Relaxed structures from a DFT study of the gas-phase protolysis NbF5 + H2O2 → Nb(OOH)F4 + HF

They can include metastable forms and fragments. Learned potentials proposed many of the starting structures.

A free molecule (4 F, 1 H, 1 Nb and 2 O atoms, singlet), relaxed in ωB97X-D3(BJ):
8
pbc="F F F"
Nb 0.278 0.47 0.144
F 0.761 1.843 1.317
F -0.76 1.604 -0.867
F 2.053 0.471 -0.374
F -0.249 -0.514 1.636
O 0.3 -1.126 -1.007
O -1.107 -1.012 -0.742
H -1.276 -1.734 -0.107

The reactants' complex (5 F, 2 H, 1 Nb and 2 O atoms, singlet), relaxed in ωB97X-D3(BJ):
10
pbc="F F F"
Nb 0.444 -0.555 0.752
F -0.42 1.081 1.172
F 0.962 -1.084 2.424
F 1.905 0.461 0.226
F 1.052 -1.96 -0.295
F -1.267 -1.318 0.665
O -0.321 0.169 -1.33
H -1.184 -0.218 -1.554
O -0.529 1.566 -1.494
H -0.642 1.858 -0.566
